Relaxed structures from a DFT study of these cases:
- (2,4-dimethylpentadienyl)(ethylcyclopentadienyl)ruthenium adsorbed on Cu2O(100) with 5.6 bridging OH per nm² (a model of copper's native oxide)
- the reaction O-H* + Ru(EtCp)(dmpd) → O-Ru(EtCp)* + Hdmpd (Ru(EtCp)(dmpd) = (2,4-dimethylpentadienyl)(ethylcyclopentadienyl)ruthenium) on Cu2O(100) with 5.6 bridging OH per nm² (a model of copper's native oxide)
- the reaction Ru(EtCp)(dmpd) → C14H19Ru* + H* (by C-H scission; Ru(EtCp)(dmpd) = (2,4-dimethylpentadienyl)(ethylcyclopentadienyl)ruthenium) on Cu2O(100) with 5.6 bridging OH per nm² (a model of copper's native oxide)
- the reaction O-H* + Ru(EtCp)(dmpd) → O-Ru(dmpd)* + EtCpH (Ru(EtCp)(dmpd) = (2,4-dimethylpentadienyl)(ethylcyclopentadienyl)ruthenium) on Cu2O(100) with 5.6 bridging OH per nm² (a model of copper's native oxide)

They can include metastable forms and reference structures, such as a clean host or a free molecule. Learned potentials proposed many of the starting structures, and made any amorphous part.

A slab (C14Cu64H36O40Ru), relaxed in r2SCAN+rVV10 with the first 56 atoms held:
155
Lattice="11.9648 0 0 0 11.9648 0 0 0 32.5" pbc="T T F"
H 2.984 0.804 6.008
H 8.967 0.816 6.012
H 5.975 3.802 6.002
H 11.955 3.81 6.005
H 2.991 6.791 6.003
H 8.97 6.787 6
H -0.001 9.783 6.015
H 5.982 9.79 6.003
O 5.976 2.989 6.521
O 11.957 2.994 6.521
O 2.989 5.976 6.522
O 8.971 5.975 6.521
O 5.98 8.975 6.521
O 11.962 8.967 6.53
O 2.984 11.954 6.526
O 8.966 11.963 6.525
Cu 1.565 0.014 7.71
Cu 4.402 0.014 7.711
Cu 7.549 0.019 7.712
Cu 10.384 0.017 7.71
Cu 1.411 3.013 7.706
Cu 4.558 3.011 7.706
Cu 7.394 3.013 7.707
Cu 10.54 3.014 7.707
Cu 1.57 6.001 7.706
Cu 4.406 5.999 7.708
Cu 7.552 5.999 7.706
Cu 10.388 6.001 7.708
Cu 1.416 8.988 7.714
Cu 4.563 8.997 7.706
Cu 7.397 8.995 7.708
Cu 10.542 8.988 7.713
O 5.975 0.001 8.656
O 2.984 2.988 8.651
O 8.967 2.99 8.653
O 5.98 5.982 8.652
O 11.962 5.983 8.652
O 2.992 8.972 8.655
O 8.968 8.971 8.656
O 11.957 11.963 8.655
Cu 2.983 1.487 9.714
Cu 5.978 1.505 9.71
Cu 8.969 1.488 9.714
Cu 11.958 1.503 9.708
Cu 2.985 4.491 9.708
Cu 5.98 4.481 9.716
Cu 8.97 4.493 9.71
Cu 11.96 4.482 9.714
Cu 2.989 7.469 9.715
Cu 5.978 7.486 9.708
Cu 8.969 7.469 9.718
Cu 11.961 7.485 9.71
Cu 2.986 10.476 9.71
Cu 5.977 10.464 9.718
Cu 8.969 10.476 9.71
Cu 11.958 10.46 9.715
O 5.987 2.989 10.795
O 11.947 2.991 10.785
O 3.015 5.975 10.785
O 9.03 5.977 10.793
O 5.948 8.971 10.789
O 11.915 8.971 10.791
O 3.014 11.961 10.791
O 8.957 11.963 10.791
Cu 1.48 2.948 11.847
Cu 4.547 5.96 11.807
Cu 7.478 0 11.885
Cu 10.457 0.011 11.852
Cu 4.495 2.936 11.87
Cu 7.477 3.002 11.876
Cu 10.475 3.002 11.885
Cu 1.541 6.003 11.883
Cu 7.539 5.968 11.863
Cu 10.524 5.986 11.873
Cu 1.432 8.986 11.874
Cu 4.451 8.998 11.86
Cu 7.435 8.957 11.864
Cu 10.414 8.972 11.857
Cu 1.521 11.952 11.86
Cu 4.502 11.952 11.877
O 0.008 0.016 12.898
O 2.975 2.866 12.911
O 8.977 3.011 12.948
O 6.029 5.954 12.899
O 2.94 9.005 12.915
O 8.924 8.962 12.938
O 5.989 0 12.964
O 0.052 6.027 12.956
Cu 3.229 7.376 13.723
Cu 0.073 4.405 13.833
Cu 3.164 4.449 13.808
Cu 11.783 7.636 13.839
Cu 3.08 1.335 13.917
Cu 8.981 1.432 13.883
Cu 0.047 1.572 13.865
Cu 6.03 1.579 13.907
Cu 6.033 4.395 13.877
Cu 9.069 4.575 13.908
Cu 9.019 7.387 13.889
Cu 6.024 7.527 13.861
Cu 6.021 10.375 13.888
Cu 11.798 10.441 13.872
Cu 3.073 10.545 13.901
Cu 8.942 10.553 13.865
O 3.532 5.924 14.818
O 0.12 2.992 15.045
O 11.532 9.043 15.037
O 8.94 0.007 15.06
O 6.046 2.997 15.098
O 9.111 5.986 15.104
O 6.03 8.943 15.064
O 3.15 11.916 15.145
H 0.992 2.979 15.462
H 9.975 6.013 15.538
H 6.871 8.941 15.538
H 4.031 11.905 15.542
H 6.893 2.998 15.563
H 9.764 11.95 15.564
H 3.06 6.026 15.67
H 0.891 6.696 15.704
H 2.085 8.105 15.697
H 0.224 9.038 15.746
H 3.071 3.587 16.383
H 0.489 5.146 16.541
H 3.615 8.701 16.452
C 2.622 8.29 16.624
C 0.794 6.186 16.659
H 4.911 5.526 16.986
H 3.391 1.291 17.329
C 2.915 3.397 17.454
H 4.792 2.329 17.633
H 1.849 3.194 17.602
C 0.262 6.838 17.815
C 1.944 8.756 17.791
C 3.737 2.175 17.868
C 4.309 5.56 17.883
Ru 2.405 6.654 18.023
C 3.294 4.618 18.23
H 2.168 10.838 18.212
H 10.19 6.41 18.318
C 0.775 8.091 18.274
H 3.609 9.884 18.526
H 11.292 5.064 18.576
C 2.521 9.879 18.606
C 11.195 6.146 18.665
H 3.644 1.986 18.94
C 4.39 6.536 18.93
H 5.074 7.37 18.963
H 0.377 8.451 19.219
C 2.754 5.01 19.493
H 11.274 6.422 19.718
H 2.244 9.813 19.659
C 3.427 6.19 19.928
H 1.963 4.495 20.019
H 3.252 6.718 20.852

A slab (C14Cu64H36O40Ru), relaxed in r2SCAN+rVV10 with the first 56 atoms held:
155
Lattice="11.9648 0 0 0 11.9648 0 0 0 32.5" pbc="T T F"
H 2.984 0.804 6.008
H 8.967 0.816 6.012
H 5.975 3.802 6.002
H 11.955 3.81 6.005
H 2.991 6.791 6.003
H 8.97 6.787 6
H -0.001 9.783 6.015
H 5.982 9.79 6.003
O 5.976 2.989 6.521
O 11.957 2.994 6.521
O 2.989 5.976 6.522
O 8.971 5.975 6.521
O 5.98 8.975 6.521
O 11.962 8.967 6.53
O 2.984 11.954 6.526
O 8.966 11.963 6.525
Cu 1.565 0.014 7.71
Cu 4.402 0.014 7.711
Cu 7.549 0.019 7.712
Cu 10.384 0.017 7.71
Cu 1.411 3.013 7.706
Cu 4.558 3.011 7.706
Cu 7.394 3.013 7.707
Cu 10.54 3.014 7.707
Cu 1.57 6.001 7.706
Cu 4.406 5.999 7.708
Cu 7.552 5.999 7.706
Cu 10.388 6.001 7.708
Cu 1.416 8.988 7.714
Cu 4.563 8.997 7.706
Cu 7.397 8.995 7.708
Cu 10.542 8.988 7.713
O 5.975 0.001 8.656
O 2.984 2.988 8.651
O 8.967 2.99 8.653
O 5.98 5.982 8.652
O 11.962 5.983 8.652
O 2.992 8.972 8.655
O 8.968 8.971 8.656
O 11.957 11.963 8.655
Cu 2.983 1.487 9.714
Cu 5.978 1.505 9.71
Cu 8.969 1.488 9.714
Cu 11.958 1.503 9.708
Cu 2.985 4.491 9.708
Cu 5.98 4.481 9.716
Cu 8.97 4.493 9.71
Cu 11.96 4.482 9.714
Cu 2.989 7.469 9.715
Cu 5.978 7.486 9.708
Cu 8.969 7.469 9.718
Cu 11.961 7.485 9.71
Cu 2.986 10.476 9.71
Cu 5.977 10.464 9.718
Cu 8.969 10.476 9.71
Cu 11.958 10.46 9.715
O 5.981 2.989 10.795
O 11.948 2.991 10.784
O 3.018 5.976 10.785
O 9.033 5.977 10.793
O 5.939 8.972 10.789
O 11.923 8.97 10.793
O 3.014 11.962 10.791
O 8.953 11.963 10.791
Cu 4.549 5.967 11.808
Cu 10.456 11.96 11.849
Cu 4.49 2.944 11.872
Cu 1.477 2.955 11.85
Cu 7.475 3.001 11.871
Cu 10.47 2.999 11.875
Cu 1.547 6.009 11.885
Cu 7.54 5.973 11.861
Cu 10.528 5.991 11.871
Cu 1.437 8.992 11.881
Cu 4.447 9.009 11.868
Cu 7.43 8.959 11.861
Cu 10.42 8.97 11.856
Cu 1.522 11.945 11.859
Cu 4.497 11.957 11.881
Cu 7.474 11.963 11.884
O 2.971 2.889 12.915
O 8.975 3.007 12.942
O 6.031 5.967 12.899
O 2.94 9.03 12.931
O 8.923 8.962 12.928
O 0.007 11.946 12.894
O 5.986 0 12.965
O 0.056 6.034 12.955
Cu 3.242 7.403 13.736
Cu 0.003 1.549 13.842
Cu 0.034 4.405 13.819
Cu 3.179 4.474 13.806
Cu 3.066 1.358 13.92
Cu 8.98 1.426 13.875
Cu 6.048 1.58 13.901
Cu 6.054 4.405 13.873
Cu 9.059 4.575 13.898
Cu 9.011 7.388 13.883
Cu 6.026 7.537 13.865
Cu 11.778 7.631 13.853
Cu 6.018 10.378 13.895
Cu 11.794 10.416 13.884
Cu 8.94 10.549 13.862
Cu 3.062 10.573 13.918
O 3.562 5.947 14.818
O 0.032 2.977 15.011
O 8.937 0.003 15.056
O 6.089 3.001 15.087
O 9.096 5.985 15.096
O 6.032 8.949 15.074
O 11.527 9.028 15.062
O 3.113 11.949 15.16
H 0.878 2.947 15.477
H 6.944 3.002 15.537
H 9.96 6.012 15.532
H 6.875 8.949 15.546
H 3.983 11.944 15.583
H 9.76 11.946 15.561
H 3.098 6.04 15.675
H 0.935 6.645 15.703
H 2.061 8.097 15.73
H 0.228 9.02 15.763
H 3.392 3.718 16.285
H 0.621 5.042 16.467
H 3.534 8.775 16.525
C 0.87 6.088 16.635
C 2.568 8.295 16.671
H 2.113 1.736 17.012
H 5.089 5.816 17.01
C 3.408 3.435 17.345
H 4.318 2.832 17.45
H 1.269 3.171 17.634
C 2.193 2.588 17.692
C 0.3 6.659 17.814
C 1.851 8.681 17.845
C 4.469 5.743 17.892
Ru 2.455 6.616 18.024
C 3.575 4.667 18.18
H 10.26 6.081 18.298
C 0.728 7.928 18.308
H 1.925 10.758 18.345
H 11.449 4.803 18.517
C 11.281 5.874 18.638
H 3.435 9.9 18.615
H 2.26 2.189 18.707
C 2.351 9.813 18.699
C 4.411 6.68 18.975
H 4.991 7.587 19.056
H 0.309 8.235 19.262
C 2.953 4.952 19.434
H 11.341 6.121 19.699
H 2.087 9.687 19.75
H 2.218 4.332 19.926
C 3.47 6.187 19.929
H 3.208 6.654 20.867

A slab (C14Cu64H36O40Ru), relaxed in r2SCAN+rVV10 with the first 56 atoms held:
155
Lattice="11.9648 0 0 0 11.9648 0 0 0 32.5" pbc="T T F"
H 2.984 0.804 6.008
H 8.967 0.816 6.012
H 5.975 3.802 6.002
H 11.955 3.81 6.005
H 2.991 6.791 6.003
H 8.97 6.787 6
H -0.001 9.783 6.015
H 5.982 9.79 6.003
O 5.976 2.989 6.521
O 11.957 2.994 6.521
O 2.989 5.976 6.522
O 8.971 5.975 6.521
O 5.98 8.975 6.521
O 11.962 8.967 6.53
O 2.984 11.954 6.526
O 8.966 11.963 6.525
Cu 1.565 0.014 7.71
Cu 4.402 0.014 7.711
Cu 7.549 0.019 7.712
Cu 10.384 0.017 7.71
Cu 1.411 3.013 7.706
Cu 4.558 3.011 7.706
Cu 7.394 3.013 7.707
Cu 10.54 3.014 7.707
Cu 1.57 6.001 7.706
Cu 4.406 5.999 7.708
Cu 7.552 5.999 7.706
Cu 10.388 6.001 7.708
Cu 1.416 8.988 7.714
Cu 4.563 8.997 7.706
Cu 7.397 8.995 7.708
Cu 10.542 8.988 7.713
O 5.975 0.001 8.656
O 2.984 2.988 8.651
O 8.967 2.99 8.653
O 5.98 5.982 8.652
O 11.962 5.983 8.652
O 2.992 8.972 8.655
O 8.968 8.971 8.656
O 11.957 11.963 8.655
Cu 2.983 1.487 9.714
Cu 5.978 1.505 9.71
Cu 8.969 1.488 9.714
Cu 11.958 1.503 9.708
Cu 2.985 4.491 9.708
Cu 5.98 4.481 9.716
Cu 8.97 4.493 9.71
Cu 11.96 4.482 9.714
Cu 2.989 7.469 9.715
Cu 5.978 7.486 9.708
Cu 8.969 7.469 9.718
Cu 11.961 7.485 9.71
Cu 2.986 10.476 9.71
Cu 5.977 10.464 9.718
Cu 8.969 10.476 9.71
Cu 11.958 10.46 9.715
O 0.024 2.989 10.79
O 5.975 2.99 10.79
O 2.96 5.977 10.788
O 8.938 5.978 10.793
O 0.001 8.97 10.793
O 6.007 8.97 10.786
O 2.966 11.963 10.791
O 8.995 11.962 10.791
Cu 4.467 0.005 11.848
Cu 7.48 2.979 11.848
Cu 1.448 5.974 11.837
Cu 7.496 0.002 11.852
Cu 1.504 2.965 11.884
Cu 4.502 2.98 11.888
Cu 10.493 2.981 11.858
Cu 4.443 5.971 11.873
Cu 7.44 5.967 11.863
Cu 10.431 5.97 11.862
Cu 1.5 9.004 11.858
Cu 4.519 8.993 11.86
Cu 7.498 8.964 11.865
Cu 10.486 8.962 11.883
Cu 1.493 11.962 11.89
Cu 10.481 11.953 11.875
O 5.979 0.012 12.89
O 8.986 2.966 12.906
O 5.941 5.958 12.931
O 11.928 5.964 12.924
O 3.015 9.049 12.906
O 8.988 8.963 12.946
O 3.006 2.953 12.953
O 0.003 11.954 12.962
Cu 6.082 4.361 13.839
Cu 2.84 4.546 13.843
Cu 2.844 7.469 13.815
Cu 6.056 7.567 13.819
Cu 3.019 1.405 13.932
Cu 9.006 1.4 13.867
Cu 6.062 1.557 13.87
Cu 11.91 1.568 13.899
Cu 11.916 4.396 13.888
Cu 8.945 4.541 13.854
Cu 8.954 7.38 13.879
Cu 11.946 7.543 13.873
Cu 0.003 10.375 13.903
Cu 6.051 10.421 13.853
Cu 9 10.541 13.886
Cu 3.015 10.584 13.908
O 2.566 6.021 14.897
O 6.051 8.992 15.012
O 2.995 0.002 15.135
O 6.134 2.959 15.066
O 11.805 2.984 15.086
O 8.893 5.95 15.053
O 11.938 8.951 15.082
O 8.985 11.96 15.073
H 7.002 2.953 15.491
H 6.855 8.979 15.546
H 9.705 5.927 15.576
H 0.804 8.932 15.575
H 3.82 11.953 15.637
H 9.807 11.961 15.579
H 0.606 2.966 15.674
H 3.087 6.043 15.728
H 5.144 6.799 15.918
H 5.437 5.026 16.183
H 4.025 8.192 16.386
H 0.619 6.379 16.506
H 2.217 4.108 16.563
C 5.222 5.992 16.638
H 10.967 4.636 17.195
C 3.523 8.063 17.338
H 2.55 8.551 17.381
H 10.218 6.227 17.468
C 2.311 4.443 17.588
C 0.419 6.249 17.575
C 11.03 5.562 17.774
C 5.831 6.203 17.911
H 0.387 7.249 18.017
H 6.616 4.218 18.062
H 7.835 5.483 18.078
C 1.539 5.479 18.196
Ru 3.689 6.057 18.159
H 3.961 3.153 18.386
C 6.836 5.218 18.438
C 3.248 3.947 18.551
C 4.255 8.095 18.564
H 10.863 5.313 18.824
C 5.403 7.266 18.762
H 6.857 5.187 19.529
C 1.999 5.614 19.543
C 3.758 8.902 19.733
H 2.672 9.001 19.692
H 4.177 9.912 19.696
C 3.05 4.675 19.763
H 5.84 7.286 19.757
H 1.611 6.319 20.264
H 3.587 4.528 20.688
H 4.032 8.454 20.69

A slab (C14Cu64H36O40Ru), relaxed in r2SCAN+rVV10 with the first 56 atoms held:
155
Lattice="11.9648 0 0 0 11.9648 0 0 0 32.5" pbc="T T F"
H 2.984 0.804 6.008
H 8.967 0.816 6.012
H 5.975 3.802 6.002
H 11.955 3.81 6.005
H 2.991 6.791 6.003
H 8.97 6.787 6
H -0.001 9.783 6.015
H 5.982 9.79 6.003
O 5.976 2.989 6.521
O 11.957 2.994 6.521
O 2.989 5.976 6.522
O 8.971 5.975 6.521
O 5.98 8.975 6.521
O 11.962 8.967 6.53
O 2.984 11.954 6.526
O 8.966 11.963 6.525
Cu 1.565 0.014 7.71
Cu 4.402 0.014 7.711
Cu 7.549 0.019 7.712
Cu 10.384 0.017 7.71
Cu 1.411 3.013 7.706
Cu 4.558 3.011 7.706
Cu 7.394 3.013 7.707
Cu 10.54 3.014 7.707
Cu 1.57 6.001 7.706
Cu 4.406 5.999 7.708
Cu 7.552 5.999 7.706
Cu 10.388 6.001 7.708
Cu 1.416 8.988 7.714
Cu 4.563 8.997 7.706
Cu 7.397 8.995 7.708
Cu 10.542 8.988 7.713
O 5.975 0.001 8.656
O 2.984 2.988 8.651
O 8.967 2.99 8.653
O 5.98 5.982 8.652
O 11.962 5.983 8.652
O 2.992 8.972 8.655
O 8.968 8.971 8.656
O 11.957 11.963 8.655
Cu 2.983 1.487 9.714
Cu 5.978 1.505 9.71
Cu 8.969 1.488 9.714
Cu 11.958 1.503 9.708
Cu 2.985 4.491 9.708
Cu 5.98 4.481 9.716
Cu 8.97 4.493 9.71
Cu 11.96 4.482 9.714
Cu 2.989 7.469 9.715
Cu 5.978 7.486 9.708
Cu 8.969 7.469 9.718
Cu 11.961 7.485 9.71
Cu 2.986 10.476 9.71
Cu 5.977 10.464 9.718
Cu 8.969 10.476 9.71
Cu 11.958 10.46 9.715
O 9.02 0 10.793
O 5.986 2.989 10.795
O 11.962 2.989 10.786
O 3.026 5.976 10.787
O 9.005 5.976 10.791
O 5.892 8.971 10.783
O 11.941 8.97 10.793
O 2.969 11.962 10.791
Cu 7.508 0.002 11.841
Cu 4.536 5.968 11.84
Cu 7.4 8.97 11.824
Cu 10.403 8.974 11.807
Cu 4.481 11.96 11.84
Cu 1.487 2.978 11.857
Cu 4.491 2.974 11.871
Cu 7.488 2.992 11.865
Cu 10.491 2.987 11.885
Cu 1.551 5.992 11.878
Cu 7.512 5.97 11.862
Cu 10.509 5.956 11.852
Cu 1.438 8.964 11.907
Cu 4.412 8.976 11.879
Cu 1.513 11.929 11.913
Cu 10.501 11.963 11.892
O 5.995 0.001 12.886
O 2.977 2.962 12.927
O 8.991 2.991 12.939
O 0.047 5.98 12.925
O 6.019 5.963 12.927
O 8.901 8.98 12.871
O 2.929 8.97 12.974
O 0.025 11.927 12.989
Cu 3.282 7.374 13.833
Cu 8.901 7.398 13.83
Cu 11.618 7.554 13.793
Cu 6.028 10.394 13.846
Cu 8.88 10.554 13.837
Cu 3.129 1.408 13.889
Cu 8.931 1.414 13.877
Cu 0.062 1.553 13.901
Cu 6.051 1.564 13.852
Cu 0.052 4.398 13.86
Cu 6.055 4.386 13.877
Cu 3.221 4.512 13.873
Cu 8.982 4.568 13.884
Cu 6.041 7.551 13.867
Cu 11.644 10.361 13.883
Cu 3.186 10.567 13.859
O 3.601 5.939 14.965
O 11.199 8.93 14.958
O 3.272 0.005 15.083
O 0.117 2.993 15.067
O 6.068 2.961 15.063
O 8.931 5.997 15.058
O 6.064 8.985 15.052
O 8.815 11.958 15.055
H 1.817 8.285 15.435
H 4.157 0.028 15.471
H 0.992 3.009 15.478
H 6.904 2.956 15.546
H 9.766 6.05 15.539
H 6.919 8.991 15.503
H 9.605 11.931 15.609
H 3.058 5.983 15.762
H 0.978 6.68 15.755
H 11.748 8.834 15.765
H 1.962 9.985 16.027
C 1.961 8.93 16.298
H 11.234 10.973 16.482
C 0.739 6.49 16.798
H 11.855 5.815 16.909
H 0.351 1.18 16.977
H 4.762 9.532 17.227
C 2.873 8.573 17.335
H 1.491 11.834 17.262
H 9.953 8.72 17.492
C 11.369 11.29 17.524
C 0.558 0.314 17.609
C 1.752 6.332 17.799
H 3.46 10.584 17.777
H 10.437 11.793 17.819
C 3.865 9.574 17.854
C 2.795 7.296 17.966
Ru 0.831 8.265 18.021
C 10.71 8.882 18.247
H 2.215 4.334 18.414
C 11.502 10.065 18.377
H 0.701 0.672 18.631
C 1.669 5.205 18.792
H 3.46 7.136 18.81
H 0.632 4.9 18.936
H 4.148 9.382 18.89
C 11.064 7.985 19.31
H 10.621 7.019 19.497
C 0.39 9.888 19.506
H 2.094 5.476 19.76
H 1.119 10.601 19.859
C 0.12 8.612 20.085
H 0.594 8.202 20.965

A slab (C14Cu64H36O40Ru), relaxed in r2SCAN+rVV10 with the first 56 atoms held:
155
Lattice="11.9648 0 0 0 11.9648 0 0 0 32.5" pbc="T T F"
H 2.984 0.804 6.008
H 8.967 0.816 6.012
H 5.975 3.802 6.002
H 11.955 3.81 6.005
H 2.991 6.791 6.003
H 8.97 6.787 6
H -0.001 9.783 6.015
H 5.982 9.79 6.003
O 5.976 2.989 6.521
O 11.957 2.994 6.521
O 2.989 5.976 6.522
O 8.971 5.975 6.521
O 5.98 8.975 6.521
O 11.962 8.967 6.53
O 2.984 11.954 6.526
O 8.966 11.963 6.525
Cu 1.565 0.014 7.71
Cu 4.402 0.014 7.711
Cu 7.549 0.019 7.712
Cu 10.384 0.017 7.71
Cu 1.411 3.013 7.706
Cu 4.558 3.011 7.706
Cu 7.394 3.013 7.707
Cu 10.54 3.014 7.707
Cu 1.57 6.001 7.706
Cu 4.406 5.999 7.708
Cu 7.552 5.999 7.706
Cu 10.388 6.001 7.708
Cu 1.416 8.988 7.714
Cu 4.563 8.997 7.706
Cu 7.397 8.995 7.708
Cu 10.542 8.988 7.713
O 5.975 0.001 8.656
O 2.984 2.988 8.651
O 8.967 2.99 8.653
O 5.98 5.982 8.652
O 11.962 5.983 8.652
O 2.992 8.972 8.655
O 8.968 8.971 8.656
O 11.957 11.963 8.655
Cu 2.983 1.487 9.714
Cu 5.978 1.505 9.71
Cu 8.969 1.488 9.714
Cu 11.958 1.503 9.708
Cu 2.985 4.491 9.708
Cu 5.98 4.481 9.716
Cu 8.97 4.493 9.71
Cu 11.96 4.482 9.714
Cu 2.989 7.469 9.715
Cu 5.978 7.486 9.708
Cu 8.969 7.469 9.718
Cu 11.961 7.485 9.71
Cu 2.986 10.476 9.71
Cu 5.977 10.464 9.718
Cu 8.969 10.476 9.71
Cu 11.958 10.46 9.715
O 0.016 2.988 10.789
O 5.999 2.99 10.787
O 2.97 5.977 10.79
O 8.889 5.977 10.786
O 0.036 8.972 10.796
O 5.968 8.971 10.791
O 2.978 11.961 10.789
O 9.004 11.962 10.792
Cu 1.435 5.978 11.808
Cu 10.396 5.978 11.827
Cu 7.474 8.97 11.849
Cu 4.479 11.949 11.845
Cu 1.516 2.972 11.856
Cu 4.521 3.003 11.873
Cu 7.498 2.982 11.855
Cu 10.492 2.983 11.867
Cu 4.432 5.984 11.907
Cu 7.408 5.987 11.879
Cu 4.504 8.944 11.903
Cu 1.521 8.975 11.889
Cu 10.495 8.972 11.852
Cu 7.503 11.947 11.853
Cu 1.513 11.96 11.896
Cu 10.495 11.963 11.873
O 3.021 2.989 12.924
O 8.992 2.973 12.929
O 11.896 5.98 12.872
O 8.985 8.976 12.901
O 5.987 11.93 12.893
O 0.02 0.002 12.962
O 5.926 6 12.97
O 3.015 8.948 12.978
Cu 6.147 4.388 13.838
Cu 11.896 4.407 13.84
Cu 2.675 4.552 13.823
Cu 11.881 7.55 13.842
Cu 3.064 1.42 13.873
Cu 9.02 1.396 13.873
Cu 6.106 1.523 13.85
Cu -0.001 1.581 13.9
Cu 8.997 4.559 13.865
Cu 2.684 7.374 13.868
Cu 8.996 7.4 13.855
Cu 6.144 7.592 13.871
Cu 6.094 10.388 13.88
Cu 11.918 10.384 13.89
Cu 3.079 10.537 13.894
Cu 9.023 10.544 13.861
O 2.244 5.947 14.947
O 6.166 2.949 15.01
O 3.121 0.007 15.064
O 11.896 3.011 15.07
O 9.008 5.984 15.054
O 6.198 8.997 15.092
O 11.806 8.954 15.056
O 9.018 11.947 15.069
H 3.976 0.027 15.513
H 6.98 2.943 15.528
H 9.855 5.984 15.519
H 7.07 9.018 15.508
H 0.755 3.062 15.572
H 4.776 5.178 15.596
H 0.626 8.942 15.618
H 9.851 11.945 15.559
H 2.758 5.884 15.781
H 5.013 6.932 15.995
H 3.847 3.659 16.091
H 2.66 8.377 16.249
C 4.932 5.915 16.378
H 2.043 10.692 16.907
C 3.509 3.657 17.122
H 2.593 3.086 17.273
H 1.009 6.417 17.273
C 2.868 8.713 17.276
H 3.913 9.037 17.269
H 7.71 6.487 17.364
C 5.766 5.626 17.499
C 1.955 9.888 17.641
H 6.439 7.642 17.747
H 0.909 9.572 17.691
C 6.793 6.628 17.945
Ru 3.687 5.578 18.108
C 1.715 6.519 18.085
C 4.448 3.561 18.195
C 2.687 7.563 18.213
C 5.559 4.454 18.285
H 2.215 10.288 18.623
H 7.03 6.539 19.007
H 4.668 1.635 19.1
H 6.165 4.372 19.185
C 1.82 5.673 19.24
C 4.216 2.605 19.332
H 1.212 4.805 19.445
C 3.379 7.358 19.442
H 3.148 2.438 19.478
H 4.184 7.976 19.813
C 2.849 6.197 20.076
H 4.645 2.964 20.269
H 3.168 5.788 21.023

A slab (C14Cu64H36O40Ru), relaxed in r2SCAN+rVV10 with the first 56 atoms held:
155
Lattice="11.9648 0 0 0 11.9648 0 0 0 32.5" pbc="T T F"
H 2.984 0.804 6.008
H 8.967 0.816 6.012
H 5.975 3.802 6.002
H 11.955 3.81 6.005
H 2.991 6.791 6.003
H 8.97 6.787 6
H -0.001 9.783 6.015
H 5.982 9.79 6.003
O 5.976 2.989 6.521
O 11.957 2.994 6.521
O 2.989 5.976 6.522
O 8.971 5.975 6.521
O 5.98 8.975 6.521
O 11.962 8.967 6.53
O 2.984 11.954 6.526
O 8.966 11.963 6.525
Cu 1.565 0.014 7.71
Cu 4.402 0.014 7.711
Cu 7.549 0.019 7.712
Cu 10.384 0.017 7.71
Cu 1.411 3.013 7.706
Cu 4.558 3.011 7.706
Cu 7.394 3.013 7.707
Cu 10.54 3.014 7.707
Cu 1.57 6.001 7.706
Cu 4.406 5.999 7.708
Cu 7.552 5.999 7.706
Cu 10.388 6.001 7.708
Cu 1.416 8.988 7.714
Cu 4.563 8.997 7.706
Cu 7.397 8.995 7.708
Cu 10.542 8.988 7.713
O 5.975 0.001 8.656
O 2.984 2.988 8.651
O 8.967 2.99 8.653
O 5.98 5.982 8.652
O 11.962 5.983 8.652
O 2.992 8.972 8.655
O 8.968 8.971 8.656
O 11.957 11.963 8.655
Cu 2.983 1.487 9.714
Cu 5.978 1.505 9.71
Cu 8.969 1.488 9.714
Cu 11.958 1.503 9.708
Cu 2.985 4.491 9.708
Cu 5.98 4.481 9.716
Cu 8.97 4.493 9.71
Cu 11.96 4.482 9.714
Cu 2.989 7.469 9.715
Cu 5.978 7.486 9.708
Cu 8.969 7.469 9.718
Cu 11.961 7.485 9.71
Cu 2.986 10.476 9.71
Cu 5.977 10.464 9.718
Cu 8.969 10.476 9.71
Cu 11.958 10.46 9.715
O 0.022 2.991 10.788
O 6.002 2.991 10.789
O 2.982 5.977 10.787
O 8.982 5.977 10.793
O 0.031 8.969 10.795
O 5.975 8.971 10.789
O 2.96 11.962 10.792
O 8.914 11.962 10.788
Cu 1.437 11.953 11.827
Cu 10.413 11.953 11.844
Cu 1.52 3.008 11.86
Cu 4.523 2.986 11.876
Cu 7.505 2.99 11.851
Cu 10.498 2.988 11.864
Cu 1.506 5.983 11.881
Cu 4.473 5.988 11.857
Cu 7.486 5.993 11.861
Cu 10.479 5.982 11.863
Cu 1.518 8.954 11.885
Cu 4.509 8.976 11.895
Cu 7.478 8.968 11.851
Cu 10.496 8.966 11.858
Cu 4.433 11.96 11.891
Cu 7.423 11.952 11.869
O 3.024 3.006 12.929
O 9 2.992 12.926
O 0.008 5.993 12.941
O 5.975 6.015 12.91
O 8.986 8.959 12.906
O 11.908 11.946 12.904
O 5.931 11.953 12.948
O 3.017 8.953 12.963
Cu 2.731 1.424 13.814
Cu 6.161 1.592 13.825
Cu 11.91 1.569 13.844
Cu 8.996 1.408 13.866
Cu 11.956 4.414 13.878
Cu 6.123 4.456 13.857
Cu 3.008 4.57 13.889
Cu 9.027 4.572 13.868
Cu 3.017 7.388 13.918
Cu 9.02 7.393 13.866
Cu 6.082 7.563 13.887
Cu 11.925 7.566 13.888
Cu 6.114 10.365 13.862
Cu 11.905 10.381 13.876
Cu 2.758 10.522 13.875
Cu 8.977 10.533 13.857
O 2.389 0.006 14.936
O 6.213 3.024 15.006
O 11.892 2.986 15.049
O 2.99 5.968 15.1
O 9.021 5.984 15.067
O 6.166 8.965 15.084
O 11.847 8.974 15.089
O 8.969 11.948 15.052
H 7.043 3.026 15.499
H 7.03 8.955 15.515
H 9.797 11.928 15.549
H 0.744 2.954 15.563
H 3.812 5.95 15.607
H 9.852 5.987 15.559
H 0.693 8.969 15.613
H 4.951 0.801 15.682
H 2.925 0.076 15.756
H 3.965 2.334 16.005
H 5.175 11.041 16.2
C 5.05 0.112 16.515
H 0.574 0.672 16.528
C 3.546 2.395 17.003
H 2.616 2.964 17.043
H 2.035 10.324 17.028
H 10.179 0.679 17.456
H 10.937 11.038 17.54
C 0.378 0.735 17.603
C 5.782 0.481 17.682
H 7.75 11.628 17.785
C 10.985 0.1 17.914
H 0.35 1.797 17.863
C 2.199 10.867 17.948
Ru 3.664 0.538 18.12
C 4.393 2.568 18.139
H 6.471 10.461 18.093
C 1.495 0.077 18.344
C 6.78 11.492 18.276
C 5.5 1.696 18.376
H 3.827 9.696 18.95
H 10.796 0.071 18.989
H 4.565 4.538 18.956
C 3.157 10.542 18.961
C 4.067 3.592 19.192
H 2.994 3.788 19.214
H 6.03 1.842 19.313
H 6.909 11.637 19.35
C 2.021 0.477 19.613
C 3.043 11.522 19.994
H 1.69 1.335 20.18
H 4.387 3.279 20.187
H 3.612 11.546 20.912
